Relaxed surfaces of W3B4 (P-4m2)

Miller indices refer to the conventional cell with roughly a = 3.1 Å, c = 6.9 Å. A slab's termination, or an adsorbate's site, needn't be the most stable one. Unless it was free, the lattice is the bulk crystal's, which may come from another functional.

A (111) slab (20 B and 15 W atoms), relaxed in r2SCAN:
35
Lattice="4.4454 0 0 2.2227 7.2041 0 0 0 24.1278" pbc="T T F"
B 0.041 0.111 7.448
B 1.108 1.456 7.391
B 2.237 5.644 7.589
B 3.343 4.336 7.688
W 3.332 2.019 7.756
W 4.42 6.497 7.993
W 5.56 3.74 8.135
B 3.344 0.71 9.507
W 1.092 1.345 9.717
B 4.434 4.962 9.684
W 2.228 5.807 10.003
W 3.337 3.06 10.189
B 4.436 6.649 10.209
B 5.561 3.672 10.361
B 1.119 0.063 11.607
W 3.353 0.69 11.787
B 2.214 4.307 11.773
W 4.418 5.147 12.064
W 1.131 2.399 12.341
B 2.213 5.987 12.355
B 3.342 3.026 12.52
B 5.56 6.621 13.767
W 1.113 0.03 13.94
B 4.435 3.645 13.919
W 2.228 4.486 14.126
W 3.313 1.744 14.411
B 4.434 5.332 14.444
B 1.12 2.379 14.621
W 5.557 6.553 15.993
W 4.419 3.798 16.134
W 1.107 1.07 16.372
B 3.34 5.959 16.441
B 2.235 4.65 16.539
B 3.328 1.632 16.736
B 2.262 2.978 16.676

A (110) slab (40 B and 30 W atoms), relaxed in r2SCAN:
70
Lattice="4.4454 0 0 0 13.7052 0 0 0 25.8534" pbc="T T F"
B 0.01 0.833 7.452
B 4.435 12.872 7.452
W 2.223 0 7.708
B 3.364 2.093 7.841
B 1.082 11.612 7.841
W 1.138 2.494 8.507
B 1.127 4.868 8.466
B 3.319 8.837 8.466
W 3.308 11.211 8.507
W 3.374 4.219 8.646
W 1.072 9.486 8.646
B 2.193 5.994 9.282
B 2.252 7.711 9.282
W 0 6.853 9.618
W 0 0 9.733
B 2.229 0.878 9.693
B 2.216 12.827 9.693
B 1.108 1.936 10.668
W 3.348 2.547 10.692
W 1.14 4.341 10.737
B 3.33 5.004 10.692
B 1.116 8.701 10.692
W 3.306 9.365 10.737
W 1.097 11.158 10.692
B 3.338 11.769 10.668
B 0.01 5.979 11.769
W 2.223 6.853 11.785
B 4.436 7.726 11.769
W 2.223 0 11.875
B 0.003 0.887 11.875
B 4.443 12.818 11.875
B 3.327 1.895 12.927
W 3.335 4.335 12.899
B 1.104 4.957 12.927
B 3.341 8.748 12.927
W 1.11 9.37 12.899
B 1.118 11.81 12.927
W 1.112 2.517 12.955
W 3.333 11.188 12.955
B 2.226 5.966 13.979
W 0 6.853 13.979
B 2.22 7.74 13.979
W 0 0 14.068
B 2.232 0.874 14.085
B 2.213 12.831 14.085
W 3.362 2.512 15.116
W 1.083 11.193 15.116
B 1.107 1.849 15.161
W 1.126 4.306 15.161
B 3.33 4.917 15.185
B 1.115 8.788 15.185
W 3.32 9.399 15.161
B 3.339 11.857 15.161
W 2.223 6.853 16.12
W 2.223 0 16.235
B 0.007 5.974 16.16
B 4.439 7.731 16.16
B 4.416 0.858 16.572
B 0.03 12.847 16.572
W 1.151 2.633 17.207
W 3.294 11.072 17.207
W 3.36 4.359 17.346
W 1.085 9.346 17.346
B 3.349 1.984 17.388
B 1.096 11.721 17.388
B 1.141 4.759 18.012
B 3.304 8.946 18.012
W 0 6.853 18.146
B 2.233 6.02 18.402
B 2.213 7.685 18.402

A (110) slab (40 B and 30 W atoms), relaxed in r2SCAN:
70
Lattice="4.4454 0 0 0 13.7052 0 0 0 25.8534" pbc="T T F"
B 1.118 1.942 7.423
B 3.327 4.911 7.423
W 3.344 2.583 7.635
W 1.101 4.269 7.635
B 0.052 0.684 7.896
B 4.393 6.169 7.896
B 4.407 7.713 8.521
B 0.039 12.845 8.521
W 2.222 0.089 8.641
W 2.223 6.763 8.641
B 3.3 8.931 9.01
B 1.145 11.627 9.01
W 1.095 9.362 9.57
W 3.351 11.195 9.57
B 3.357 1.869 9.699
W 1.098 2.561 9.704
W 3.347 4.292 9.704
B 1.088 4.984 9.699
B 2.229 0.878 10.721
B 2.217 5.974 10.721
B 2.222 7.732 10.703
B 2.223 12.826 10.703
W 0.035 0.025 10.775
W 4.41 6.827 10.775
B 1.081 8.762 11.709
W 3.311 9.376 11.727
W 1.135 11.181 11.727
B 3.364 11.795 11.709
B 1.122 1.896 11.91
W 3.342 2.527 11.895
W 1.104 4.325 11.895
B 3.324 4.957 11.91
W 2.236 0 12.927
W 2.21 6.853 12.927
B 4.437 7.742 12.883
B 0.008 12.816 12.883
B 0.008 0.889 12.97
B 4.437 5.963 12.97
B 3.324 8.749 13.944
B 1.122 11.809 13.944
W 1.104 9.38 13.958
W 3.342 11.178 13.958
B 3.364 1.91 14.145
W 1.135 2.524 14.126
W 3.311 4.329 14.126
B 1.081 4.943 14.145
W 4.41 6.878 15.078
B 2.217 7.731 15.133
B 2.229 12.827 15.133
W 0.035 13.68 15.078
B 2.223 0.88 15.151
B 2.222 5.973 15.151
W 3.347 9.414 16.149
W 1.098 11.144 16.149
B 1.088 8.721 16.154
B 3.357 11.836 16.154
W 3.351 2.51 16.283
W 1.095 4.343 16.283
B 1.145 2.079 16.843
B 3.3 4.774 16.843
W 2.223 6.942 17.212
W 2.222 13.616 17.212
B 0.039 0.86 17.333
B 4.407 5.992 17.333
B 4.393 7.537 17.958
B 0.052 13.021 17.958
W 1.101 9.436 18.218
W 3.344 11.122 18.218
B 3.327 8.794 18.431
B 1.118 11.764 18.431
